Relaxed structures from a DFT study of interstitial H near the interface of HfO2/SiO2 on Si0.75Ge0.25(001) strained to Si

They can include metastable forms and reference structures, such as a clean host or a free molecule. Learned potentials proposed many of the starting structures, and made any amorphous part.

A periodic cell (Ge22H5Hf33O130Si100, charge -1), relaxed in r2SCAN:
290
Lattice="10.8885 0 0 0 10.8885 0 1.0626 -0.3853 38.1647" pbc="T T T"
O 2.818 2.779 0.036
O 8.321 8.111 0.085
Si 4.033 3.872 0.219
Si 9.475 9.263 0.207
Si 1.578 1.758 0.321
Si 1.988 7.057 0.317
Si 4.059 9.386 0.295
Si 7.209 6.969 0.399
Si 7.465 1.774 0.522
Si 9.112 3.547 0.508
Ge 2.788 0.057 1.532
Si 0.234 8.129 1.517
Si 8.508 0.024 1.634
Si 5.644 2.784 1.603
Ge 5.582 8.152 1.623
Ge 8.294 5.383 1.747
Si 3.05 5.501 1.653
Ge 0.055 2.747 1.774
Si 4.224 1.411 2.905
Ge 1.533 4.215 3.011
Si 9.813 6.769 2.978
Si 1.515 9.514 2.983
Ge 7.054 9.537 2.954
Si 6.897 4.085 3.145
Si 4.319 6.807 3.119
H 6.778 1.234 3.199
Si 9.748 1.282 3.182
Si 5.841 0.274 4.161
Ge 2.896 2.736 4.365
Si 8.344 2.721 4.441
Ge 8.407 8.119 4.367
Si 2.952 8.247 4.39
Si 0.253 -0.044 4.473
Si 0.213 5.52 4.458
Si 5.644 5.479 4.517
Si 1.593 6.881 5.749
Si 4.398 9.658 5.679
Si 1.582 1.359 5.822
Si 7.019 1.404 5.828
Si 4.254 4.099 5.783
Si 9.738 4.102 5.785
Si 7.029 6.825 5.848
Si 9.735 9.516 5.778
Si 3.001 0.026 7.134
Si 5.639 8.23 7.139
Ge 8.371 -0.001 7.172
Si 0.21 2.737 7.169
Ge 5.608 2.73 7.173
Ge 2.914 5.49 7.161
Si 8.411 5.473 7.182
Ge 11.079 8.155 7.172
Si 9.75 1.373 8.546
Si 4.331 6.835 8.536
Ge 1.584 9.585 8.531
Si 4.282 1.368 8.588
Si 1.549 4.111 8.55
Ge 6.998 4.133 8.559
Si 9.727 6.806 8.602
Si 7.003 9.528 8.567
Si 5.69 0.032 9.934
Si 11.053 0.005 9.922
Si 2.949 2.796 9.907
Ge 2.963 8.18 9.948
Ge 8.356 2.7 9.958
Si 5.632 5.485 9.954
Si 11.097 5.451 9.952
Si 8.362 8.187 9.95
Si 1.559 1.402 11.148
Si 9.703 4.115 11.289
Si 1.565 6.812 11.328
Si 6.988 6.836 11.3
Si 4.372 9.564 11.289
Si 6.999 1.342 11.404
Si 4.312 4.118 11.361
Si 9.7 9.549 11.358
Ge 2.963 0.108 12.519
Ge 11.056 2.662 12.555
Si 2.975 5.535 12.708
Ge 8.336 5.476 12.7
Si 11.097 8.182 12.688
Si 8.337 -0.023 12.806
Si 5.659 2.732 12.769
Ge 5.681 8.197 12.756
Ge 1.562 4.075 13.898
Si 1.646 9.596 13.886
Si 4.29 1.33 14.09
Si 9.767 1.321 14.076
Si 9.744 6.849 14.088
Si 6.986 4.102 14.167
Si 4.237 6.911 14.192
Ge 7.032 9.527 14.36
Si 2.639 2.499 15.238
Si 10.916 5.211 15.245
Si 0.545 0.177 15.308
Si 8.711 2.971 15.329
Si 3.257 8.767 15.364
Si 5.052 10.416 15.418
Si 5.841 5.757 15.451
Si 8.248 7.832 15.631
O 1.569 1.374 15.766
O 9.816 4.1 15.827
O 7.061 6.748 15.912
H 0.792 5.819 16.357
O 3.068 3.297 16.592
O 8.169 2.198 16.673
O 11.183 10.246 16.721
H 5.285 -0.046 16.831
O 2.47 8.643 16.841
O 5.117 5.398 16.877
O 8.894 8.073 17.136
Si 1.27 9.358 17.685
Si 2.593 3.375 18.13
O 6.468 3.541 18.084
Si 7.856 2.711 18.169
O 1.066 3.964 18.25
O 10.028 5.904 18.181
Si 5.308 4.65 18.282
Si 9.782 7.496 18.367
O 11.214 8.248 18.397
O 9.222 3.46 18.676
O 2.685 1.9 18.765
O 3.821 4.22 18.808
Si 10.5 4.481 18.816
O 1.954 10.257 18.851
O 7.456 1.488 19.127
O 5.939 5.58 19.456
Si 2.06 0.749 19.69
O 8.998 7.734 19.803
O 0.558 1.272 20.058
O 6.661 10.064 20.149
Si 7.527 0.54 20.417
O 10.726 4.724 20.392
O 9.121 0.245 20.617
O 2.917 0.56 21.045
Si 6.378 5.182 20.965
Si 10.385 1.024 21.223
O 7.822 4.526 21.243
Si 9.189 7.983 21.394
Hf 5.992 8.789 21.473
O 5.276 4.149 21.596
O 6.375 6.652 21.677
O 7.064 1.207 21.807
O 3.241 5.748 21.825
O 10.355 8.946 21.763
Hf 9.71 4.455 21.99
O 4.14 8.22 22.046
O 10.023 2.407 22.07
O 9.316 6.571 22.248
O 7.847 8.562 22.223
O 2.843 3.131 22.329
O 1.54 7.687 22.316
Si 3.879 4.355 22.351
O 11.043 0.273 22.503
Si 3.004 7.175 22.533
O 5.386 10.265 22.738
Hf 3.138 1.022 22.951
O 11.283 4.804 23.31
Hf 0.686 9.225 23.293
Hf 7.573 6.625 23.497
O 2.578 9.942 23.455
Hf 6.57 0.839 23.695
O 4.894 1.946 23.744
O 1.583 1.803 23.899
O 3.831 4.59 24.009
O 6.461 4.996 23.978
Hf 10.427 1.528 24.124
O 8.851 4.853 24.116
O 8.4 1.968 24.168
O 3.338 7.196 24.208
O 5.871 7.604 24.205
Hf 1.837 3.817 24.336
Hf 4.431 9.182 24.289
O 11.454 7.816 24.825
Hf 10.421 6.021 24.896
O 10.626 10.587 24.896
O 8.722 7.442 24.95
Hf 5.031 5.91 25.145
O 6.213 10.136 25.052
O 3.709 0.324 25.219
Hf 7.493 3.594 25.172
O 10.991 3.062 25.42
O 1.372 5.468 25.629
O 6.572 1.659 25.706
Hf 4.533 2.184 25.883
O 2.71 2.998 26.06
O 5.578 3.998 26.087
Hf 2.149 7.304 26.173
O 3.708 8.76 26.192
O 6.692 6.257 26.481
O 3.751 6.009 26.667
O 8.592 9.757 26.684
O 9.782 5.983 26.77
Hf 6.806 -0.258 26.919
Hf 8.289 7.573 26.946
O 1.446 0.76 27.004
O 1.272 9.106 27.03
Hf 10.511 10.404 26.953
O 7.988 3.744 27.062
Hf 3.009 10.459 27.069
O 9.914 1.437 27.189
Hf 0.93 2.699 27.321
O 4.685 0.871 27.51
O 6.481 8.801 27.714
Hf 6.502 4.901 28.051
O 1.943 6.894 28.232
O 9.963 7.934 28.18
O 7.258 1.12 28.348
O 10.381 3.899 28.355
Hf 8.869 2.481 28.538
O 2.232 3.777 28.475
O 4.896 3.654 28.606
Hf 3.371 5.456 28.656
O 8.012 6.161 28.705
Hf 9.945 5.838 28.914
O 5.217 6.372 29.005
O 2.759 9.713 29.03
O 10.609 10.321 29.032
Hf 0.823 8.496 29.142
Hf 5.59 1.868 29.364
O 0.912 1.852 29.497
Hf 5.753 8.313 29.549
O 7.291 3.457 29.557
O 5.405 10.474 29.818
O 3.717 1.494 30.042
O 11.064 6.915 30.265
O 9.27 1.869 30.427
Hf 2.343 2.953 30.358
O 2.896 5.093 30.537
O 7.371 8.189 30.52
Hf 10.888 0.474 30.747
Hf 3.603 10.352 30.683
O 9.527 4.658 30.879
O 4.389 8.456 31.039
O 0.894 9.343 31.046
O 5.833 2.498 31.386
Hf 7.916 3.231 31.556
O 1.933 0.838 31.747
O 1.035 3.667 31.802
Si 10.559 4.487 32.104
Si 7.698 8.383 32.092
O 3.481 3.357 32.223
O 7.055 4.918 32.212
O 9.158 7.816 32.347
Hf 11.151 7.85 32.311
O 9.863 0.085 32.432
O 2.378 7.192 32.413
O 7.453 9.931 32.462
Hf 2.498 5.163 32.625
Si 4.816 2.583 32.666
O 7.779 1.682 32.764
O 11.22 5.792 32.775
O 3.19 9.817 32.848
O 6.481 7.573 32.902
O 4.248 1.089 33.01
Si 8.388 0.23 33.08
Si 2.731 0.457 33.142
O 4.706 5.926 33.084
Hf 4.035 7.931 33.125
O 9.721 3.568 33.188
Si 6.357 5.919 33.239
O 5.425 3.304 33.991
O 11.174 8.712 34.084
O 1.9 0.763 34.45
O 2.437 5.171 34.577
O 7.168 5.82 34.645
O 8.231 0.053 34.698
Si 9.951 3.416 34.862
O 3.397 7.583 34.968
O 11.482 2.87 35.172
O 3.461 2.527 35.439
O 8.753 2.492 35.386
O 9.623 4.902 35.382
O 9.237 7.454 35.37
Si 5.086 2.792 35.529
Si 10.737 8.119 35.52
Si 1.929 1.951 35.574
Si 8.473 6.043 35.608
Si 2.421 6.42 35.61
Si 7.776 1.226 35.72
O 6.164 1.556 35.655
O 11.793 6.939 35.839
O 5.408 3.803 36.758
O 10.82 9.184 36.761
O 1.827 1.272 37.031
O 2.817 5.859 37.077
O 7.868 5.951 37.103
O 8.108 0.764 37.212
H 5.769 9.569 37.244
H 10.646 3.574 37.333
O 4.012 7.897 37.973

A periodic cell (Ge22H5Hf33O130Si100, charge -1), relaxed in r2SCAN:
290
Lattice="10.8885 0 0 0 10.8885 0 1.0626 -0.3853 38.1647" pbc="T T T"
O 8.322 8.131 0.112
Si 4.018 3.894 0.167
Si 9.477 9.276 0.224
Si 1.582 1.796 0.255
Si 2.013 7.064 0.317
Si 4.084 9.398 0.29
Si 7.203 6.994 0.421
Si 7.498 1.82 0.501
Si 9.146 3.576 0.484
Ge 2.75 0.083 1.441
Si 5.668 2.882 1.516
Si 0.259 8.151 1.512
Si 8.509 0.056 1.639
Si 3.058 5.477 1.646
Ge 8.311 5.395 1.737
Ge 5.595 8.198 1.66
Ge 0.09 2.772 1.753
Si 4.056 1.659 2.644
Ge 1.525 4.247 3.017
Si 9.838 6.776 2.974
Si 1.537 9.546 2.963
Ge 7.087 9.564 2.999
Si 6.912 4.092 3.124
Si 4.335 6.795 3.107
Si 9.782 1.297 3.158
H 4.934 0.666 3.655
Ge 2.903 2.777 4.339
Si 8.347 2.7 4.401
Ge 8.453 8.124 4.362
Si 2.926 8.203 4.357
Si 0.272 -0.041 4.464
Si 0.183 5.519 4.465
Si 5.663 5.472 4.511
Si 5.872 10.665 4.657
Si 1.623 1.352 5.796
Si 7.074 1.351 5.827
Si 4.284 4.086 5.774
Si 9.733 4.069 5.784
Si 7.064 6.813 5.833
Si 1.591 6.85 5.758
Si 9.773 9.51 5.782
Si 4.308 9.448 5.851
Ge 5.633 2.699 7.14
Si 2.992 0.022 7.166
Ge 8.429 -0.009 7.19
Si 0.237 2.71 7.157
Si 8.425 5.444 7.178
Ge 2.939 5.466 7.16
Ge 0.213 8.137 7.179
Si 5.682 8.136 7.217
Si 1.572 4.084 8.543
Ge 7.021 4.089 8.55
Si 4.32 1.35 8.587
Si 9.806 1.351 8.571
Si 4.351 6.763 8.588
Si 9.748 6.779 8.6
Ge 1.605 9.547 8.554
Si 7.042 9.514 8.572
Si 5.721 0.005 9.94
Si 11.094 -0.022 9.948
Si 2.976 2.769 9.903
Si 11.123 5.426 9.948
Ge 8.39 2.675 9.959
Si 5.657 5.413 9.977
Ge 2.994 8.147 9.967
Si 8.387 8.16 9.954
Si 1.602 1.372 11.163
Si 9.731 4.092 11.289
Si 1.588 6.779 11.334
Si 7.012 6.799 11.297
Si 4.403 9.54 11.298
Si 7.03 1.317 11.409
Si 4.336 4.067 11.385
Si 9.728 9.516 11.366
Ge 3.004 0.084 12.54
Ge 11.082 2.636 12.555
Si 3.001 5.501 12.714
Ge 8.365 5.451 12.704
Si 11.126 8.151 12.697
Si 8.364 -0.051 12.809
Si 5.688 2.694 12.79
Ge 5.707 8.162 12.755
Ge 1.586 4.045 13.901
Si 1.674 9.569 13.893
Si 4.328 1.3 14.119
Si 9.793 1.297 14.079
Si 9.771 6.822 14.098
Si 7.012 4.079 14.171
Si 4.258 6.884 14.194
Ge 7.056 9.493 14.357
Si 2.664 2.474 15.246
Si 0.57 0.152 15.309
Si 8.736 2.949 15.333
Si 10.944 5.183 15.252
Si 3.28 8.737 15.375
Si 5.082 10.376 15.431
Si 5.862 5.734 15.452
Si 8.269 7.807 15.632
O 1.596 1.346 15.771
O 9.844 4.073 15.835
O 7.085 6.72 15.917
H 0.821 5.792 16.362
O 3.075 3.285 16.597
O 8.185 2.181 16.675
O 11.202 10.221 16.72
H 5.329 -0.098 16.844
O 5.125 5.383 16.873
O 2.49 8.619 16.851
O 8.91 8.063 17.135
Si 1.286 9.338 17.69
Si 2.6 3.363 18.135
O 6.479 3.534 18.078
Si 7.865 2.701 18.169
O 10.035 5.893 18.177
O 1.074 3.955 18.258
Si 5.316 4.638 18.28
Si 9.794 7.484 18.369
O 11.228 8.23 18.403
O 9.229 3.449 18.68
O 2.688 1.888 18.768
O 3.831 4.206 18.809
Si 10.506 4.473 18.818
O 1.964 10.245 18.854
O 7.459 1.479 19.124
O 5.944 5.572 19.452
Si 2.06 0.739 19.692
O 9.006 7.728 19.8
O 11.443 1.258 20.051
O 6.655 10.063 20.15
Si 7.523 0.537 20.418
O 10.727 4.725 20.393
O 9.115 0.243 20.624
O 2.913 0.557 21.049
Si 6.374 5.183 20.965
Si 10.382 1.024 21.221
O 7.817 4.527 21.247
Si 9.187 7.984 21.392
Hf 5.983 8.791 21.475
O 5.268 4.153 21.596
O 6.367 6.655 21.672
O 7.056 1.21 21.804
O 3.234 5.753 21.824
O 10.349 8.953 21.763
Hf 9.706 4.457 21.99
O 4.128 8.226 22.036
O 10.021 2.41 22.064
O 9.313 6.574 22.247
O 7.843 8.561 22.216
O 2.834 3.136 22.326
Si 3.871 4.36 22.349
O 1.531 7.69 22.317
O 11.043 0.278 22.503
Si 2.996 7.181 22.53
O 5.38 10.27 22.738
Hf 3.128 1.029 22.954
O 11.276 4.812 23.309
Hf 0.678 9.231 23.294
Hf 7.567 6.632 23.492
O 2.571 9.947 23.456
Hf 6.562 0.847 23.692
O 4.886 1.954 23.739
O 1.574 1.813 23.901
O 3.823 4.595 24.008
O 6.452 5.006 23.975
Hf 10.419 1.537 24.122
O 8.843 4.862 24.114
O 8.392 1.978 24.162
O 3.332 7.204 24.205
O 5.863 7.615 24.194
Hf 1.828 3.827 24.336
Hf 4.423 9.191 24.288
O 11.446 7.827 24.826
Hf 10.412 6.032 24.894
O 8.713 7.454 24.944
O 10.615 10.597 24.894
Hf 5.021 5.922 25.14
O 6.2 10.147 25.054
O 3.696 0.338 25.215
Hf 7.484 3.604 25.167
O 10.98 3.072 25.417
O 1.362 5.479 25.628
O 6.563 1.671 25.701
Hf 4.523 2.198 25.877
O 2.7 3.009 26.06
O 5.57 4.011 26.082
Hf 2.139 7.315 26.175
O 3.697 8.773 26.191
O 6.679 6.276 26.474
O 3.743 6.022 26.665
O 8.58 9.772 26.679
O 9.771 5.999 26.766
Hf 6.795 -0.243 26.919
Hf 8.278 7.589 26.94
O 1.434 0.774 27
O 1.262 9.121 27.029
Hf 10.499 10.419 26.952
O 7.978 3.763 27.056
Hf 2.997 10.473 27.066
O 9.9 1.452 27.187
Hf 0.918 2.714 27.319
O 4.675 0.887 27.504
O 6.472 8.817 27.714
Hf 6.491 4.92 28.043
O 1.931 6.908 28.232
O 9.953 7.952 28.174
O 7.247 1.14 28.344
O 10.369 3.919 28.35
Hf 8.858 2.501 28.535
O 2.219 3.793 28.474
O 4.883 3.676 28.597
Hf 3.361 5.469 28.656
O 8 6.184 28.696
Hf 9.933 5.857 28.911
O 5.206 6.389 29.004
O 2.745 9.732 29.031
O 10.594 10.338 29.03
Hf 11.698 8.514 29.143
Hf 5.576 1.89 29.354
O 0.891 1.87 29.488
O 7.278 3.481 29.549
Hf 5.744 8.328 29.548
O 5.397 10.493 29.811
O 3.703 1.517 30.03
O 11.048 6.935 30.266
O 9.254 1.892 30.426
Hf 2.322 2.969 30.356
O 2.879 5.109 30.535
O 7.36 8.206 30.522
Hf 10.868 0.494 30.744
Hf 3.599 10.375 30.677
O 9.508 4.685 30.867
O 4.379 8.478 31.038
O 0.867 9.363 31.048
O 5.815 2.523 31.371
Hf 7.896 3.258 31.553
O 1.916 0.861 31.728
O 1.011 3.689 31.798
Si 10.536 4.514 32.095
Si 7.681 8.405 32.096
O 3.458 3.373 32.22
O 7.041 4.946 32.217
Hf 11.133 7.875 32.317
O 9.844 0.109 32.433
O 2.36 7.211 32.409
O 9.14 7.838 32.357
O 7.435 9.953 32.461
Hf 2.477 5.183 32.623
Si 4.797 2.598 32.65
O 7.758 1.705 32.755
O 11.201 5.814 32.772
O 3.164 9.835 32.839
O 6.462 7.598 32.903
O 4.232 1.099 32.981
Si 8.367 0.255 33.078
Si 2.709 0.478 33.125
O 4.689 5.948 33.088
Hf 4.016 7.952 33.122
O 9.683 3.606 33.176
Si 6.339 5.944 33.244
O 5.421 3.314 33.967
O 11.159 8.733 34.094
O 1.869 0.793 34.423
O 2.414 5.203 34.575
O 8.205 0.083 34.696
O 7.146 5.855 34.655
Si 9.919 3.452 34.849
O 3.377 7.613 34.968
O 11.455 2.913 35.132
O 8.73 2.521 35.38
O 3.434 2.564 35.376
O 9.592 4.932 35.385
O 9.22 7.486 35.389
Si 1.902 1.995 35.532
Si 5.062 2.824 35.507
Si 10.722 8.146 35.533
Si 8.448 6.077 35.621
Si 2.405 6.448 35.612
Si 7.752 1.257 35.72
O 6.14 1.586 35.662
O 11.779 6.966 35.855
O 5.39 3.866 36.707
O 10.808 9.21 36.78
O 1.782 1.328 36.992
O 2.812 5.882 37.074
O 7.849 5.995 37.121
O 8.102 0.791 37.211
H 5.819 9.561 37.245
H 10.702 3.637 37.327
O 3.89 2.4 38.033
O 4.067 7.88 37.969

A periodic cell (Ge22H5Hf33O130Si100, charge -1), relaxed in r2SCAN:
290
Lattice="10.8885 0 0 0 10.8885 0 1.0626 -0.3853 38.1647" pbc="T T T"
O 2.918 2.685 0.012
O 8.298 8.175 0.107
Si 4.008 3.914 0.159
Si 9.442 9.323 0.213
Si 1.642 1.724 0.322
Si 1.982 7.072 0.328
Si 4.108 9.346 0.317
Si 7.572 1.953 0.421
Si 7.257 6.951 0.414
Si 9.292 3.614 0.485
Si 6.153 3.659 0.924
Si 0.243 8.197 1.508
Ge 2.84 0.015 1.553
Si 8.448 0.115 1.618
Si 3.03 5.477 1.646
Ge 8.436 5.429 1.745
Ge 5.623 8.124 1.65
Ge 0.155 2.745 1.783
H 5.109 2.115 2.286
Si 9.889 6.827 2.994
Si 1.528 9.52 2.986
Ge 7.021 9.607 2.974
Si 4.197 1.252 3.095
Si 9.772 1.294 3.15
Si 6.98 4.123 3.059
Ge 1.584 4.191 3.052
Si 4.325 6.775 3.102
Si 5.612 -0.034 4.436
Ge 2.921 2.721 4.437
Si 8.331 2.706 4.396
Si 2.917 8.172 4.378
Ge 8.421 8.159 4.352
Si 0.251 -0.043 4.467
Si 5.679 5.444 4.469
Si 0.221 5.497 4.465
Si 6.99 1.346 5.75
Si 1.565 1.351 5.841
Si 4.306 4.09 5.792
Si 9.723 4.075 5.774
Si 1.592 6.825 5.781
Si 7.045 6.809 5.81
Si 4.285 9.491 5.814
Si 9.753 9.511 5.784
Ge 8.366 -0.011 7.147
Si 2.964 0.018 7.181
Ge 5.637 2.694 7.155
Si 11.083 2.723 7.18
Ge 2.944 5.459 7.176
Si 8.41 5.456 7.168
Ge 11.082 8.13 7.176
Si 5.669 8.15 7.192
Si 9.736 1.354 8.548
Si 4.302 1.352 8.591
Si 1.557 4.087 8.552
Ge 7.012 4.102 8.552
Si 4.334 6.79 8.578
Si 9.729 6.78 8.599
Ge 1.573 9.546 8.56
Si 7.019 9.513 8.569
Si 5.697 0.007 9.94
Si 11.042 -0.016 9.927
Si 2.957 2.773 9.909
Ge 8.362 2.683 9.969
Si 5.645 5.438 9.968
Si 11.105 5.431 9.952
Ge 2.97 8.154 9.971
Si 8.369 8.163 9.952
Si 1.563 1.376 11.146
Si 9.713 4.096 11.295
Si 1.566 6.786 11.34
Si 6.997 6.808 11.302
Si 4.38 9.544 11.299
Si 7.003 1.323 11.41
Si 4.316 4.086 11.374
Si 9.701 9.522 11.366
Ge 2.966 0.087 12.525
Ge 11.065 2.64 12.558
Si 2.981 5.51 12.715
Ge 8.346 5.455 12.708
Si 11.101 8.16 12.697
Si 8.34 -0.044 12.811
Si 5.665 2.706 12.783
Ge 5.687 8.17 12.759
Ge 1.568 4.051 13.903
Si 1.65 9.576 13.893
Si 4.293 1.308 14.101
Si 9.772 1.301 14.079
Si 9.751 6.828 14.098
Si 6.992 4.082 14.175
Si 4.24 6.89 14.197
Ge 7.036 9.503 14.362
Si 2.642 2.479 15.248
Si 0.548 0.157 15.314
Si 8.717 2.951 15.335
Si 10.925 5.19 15.252
Si 3.26 8.746 15.371
Si 5.057 10.391 15.422
Si 5.843 5.738 15.457
Si 8.252 7.813 15.636
O 1.57 1.354 15.771
O 9.825 4.079 15.83
O 7.065 6.727 15.915
H 0.804 5.797 16.361
O 3.068 3.282 16.597
O 8.175 2.179 16.677
O 11.185 10.225 16.724
H 5.295 -0.072 16.833
O 2.473 8.626 16.847
O 5.111 5.387 16.877
O 8.897 8.061 17.138
Si 1.272 9.342 17.693
Si 2.592 3.361 18.137
O 6.474 3.538 18.073
Si 7.857 2.701 18.172
O 10.026 5.891 18.178
O 1.067 3.955 18.255
Si 5.309 4.639 18.284
Si 9.782 7.482 18.372
O 11.216 8.231 18.401
O 9.224 3.447 18.678
O 2.681 1.886 18.767
O 3.824 4.204 18.81
Si 10.5 4.471 18.821
O 1.954 10.245 18.855
O 7.446 1.482 19.129
O 5.938 5.572 19.454
Si 2.055 0.738 19.696
O 8.997 7.726 19.802
O 11.44 1.26 20.057
O 6.653 10.06 20.151
Si 7.519 0.535 20.42
O 10.724 4.722 20.394
O 9.113 0.244 20.618
Si 6.375 5.181 20.967
O 2.911 0.553 21.05
Si 10.377 1.022 21.225
O 7.818 4.523 21.242
Si 9.186 7.982 21.394
Hf 5.984 8.789 21.48
O 5.27 4.15 21.597
O 6.372 6.653 21.673
O 7.056 1.206 21.808
O 3.234 5.747 21.824
O 10.353 8.947 21.757
Hf 9.704 4.454 21.994
O 4.129 8.22 22.031
O 10.018 2.407 22.067
O 9.312 6.571 22.247
O 7.845 8.562 22.221
O 2.838 3.13 22.327
O 1.532 7.685 22.317
Si 3.873 4.355 22.351
O 11.033 0.272 22.506
Si 2.998 7.176 22.53
O 5.375 10.269 22.74
Hf 3.133 1.023 22.956
O 11.278 4.805 23.309
Hf 0.678 9.225 23.294
Hf 7.569 6.63 23.497
O 2.571 9.941 23.456
Hf 6.563 0.841 23.697
O 4.889 1.951 23.744
O 1.576 1.805 23.899
O 3.824 4.592 24.009
O 6.454 5.002 23.973
Hf 10.42 1.529 24.128
O 8.845 4.857 24.114
O 8.394 1.971 24.165
O 3.334 7.201 24.204
O 5.865 7.612 24.194
Hf 1.831 3.82 24.337
Hf 4.423 9.188 24.292
O 11.448 7.82 24.826
Hf 10.415 6.025 24.896
O 8.718 7.448 24.947
O 10.619 10.589 24.897
Hf 5.024 5.916 25.14
O 6.205 10.14 25.054
O 3.701 0.329 25.215
Hf 7.485 3.599 25.167
O 10.985 3.066 25.42
O 1.367 5.473 25.627
O 6.566 1.664 25.705
Hf 4.527 2.19 25.883
O 2.703 3.002 26.06
O 5.572 4.004 26.081
Hf 2.143 7.308 26.175
O 3.701 8.766 26.193
O 6.685 6.266 26.473
O 3.747 6.016 26.665
O 8.584 9.764 26.681
O 9.777 5.991 26.768
Hf 6.799 -0.253 26.921
Hf 8.283 7.581 26.944
O 1.439 0.766 27.002
O 1.267 9.112 27.03
Hf 10.503 10.409 26.956
O 7.982 3.754 27.054
Hf 3 10.464 27.071
O 9.905 1.443 27.185
Hf 0.923 2.706 27.324
O 4.678 0.876 27.506
O 6.476 8.807 27.713
Hf 6.494 4.91 28.045
O 1.937 6.901 28.231
O 9.957 7.944 28.175
O 7.251 1.129 28.346
O 10.373 3.909 28.351
Hf 8.86 2.49 28.532
O 2.222 3.789 28.474
O 4.888 3.661 28.596
Hf 3.366 5.464 28.658
O 8.006 6.172 28.697
Hf 9.939 5.848 28.914
O 5.213 6.38 29.002
O 2.753 9.721 29.032
O 10.6 10.329 29.032
Hf 0.816 8.505 29.143
Hf 5.579 1.875 29.358
O 0.903 1.862 29.491
O 7.283 3.471 29.547
Hf 5.75 8.319 29.55
O 5.401 10.483 29.815
O 3.705 1.502 30.036
O 11.058 6.927 30.264
O 9.265 1.886 30.42
Hf 2.333 2.964 30.357
O 2.895 5.104 30.538
O 7.369 8.193 30.519
Hf 10.876 0.487 30.747
Hf 3.601 10.362 30.685
O 9.519 4.678 30.872
O 4.388 8.465 31.039
O 0.884 9.355 31.046
O 5.817 2.507 31.37
Hf 7.905 3.252 31.546
O 1.914 0.849 31.747
O 1.026 3.688 31.794
Si 10.551 4.509 32.097
Si 7.694 8.399 32.091
O 3.465 3.362 32.219
O 7.045 4.935 32.202
O 9.157 7.841 32.349
Hf 11.15 7.871 32.319
O 9.846 0.103 32.428
O 2.378 7.2 32.415
O 7.439 9.947 32.449
Si 4.799 2.579 32.65
Hf 2.491 5.173 32.63
O 7.763 1.702 32.743
O 11.215 5.811 32.772
O 3.174 9.817 32.839
O 6.479 7.588 32.903
O 4.229 1.084 32.987
Si 8.367 0.251 33.07
Si 2.708 0.454 33.14
O 4.708 5.935 33.097
Hf 4.036 7.939 33.129
O 9.72 3.594 33.183
Si 6.36 5.933 33.242
O 5.414 3.291 33.97
O 11.186 8.754 34.081
O 1.875 0.735 34.454
O 2.42 5.195 34.583
O 7.196 5.833 34.632
O 8.189 0.086 34.683
Si 9.954 3.44 34.857
O 3.403 7.597 34.974
O 11.47 2.851 35.178
O 9.255 7.488 35.346
O 3.435 2.501 35.4
O 8.738 2.533 35.352
O 9.648 4.928 35.387
Si 5.051 2.816 35.512
Si 10.742 8.167 35.521
Si 1.913 1.924 35.578
Si 8.496 6.076 35.601
Si 2.416 6.444 35.617
Si 7.777 1.267 35.718
O 6.167 1.619 35.713
O 11.799 6.991 35.846
O 5.26 3.901 36.686
O 10.807 9.232 36.768
O 1.853 1.249 37.045
O 2.791 5.881 37.089
O 7.893 6.029 37.09
O 8.212 0.789 37.18
H 5.814 9.553 37.277
H 10.883 3.737 37.363
O 4.053 7.873 37.979
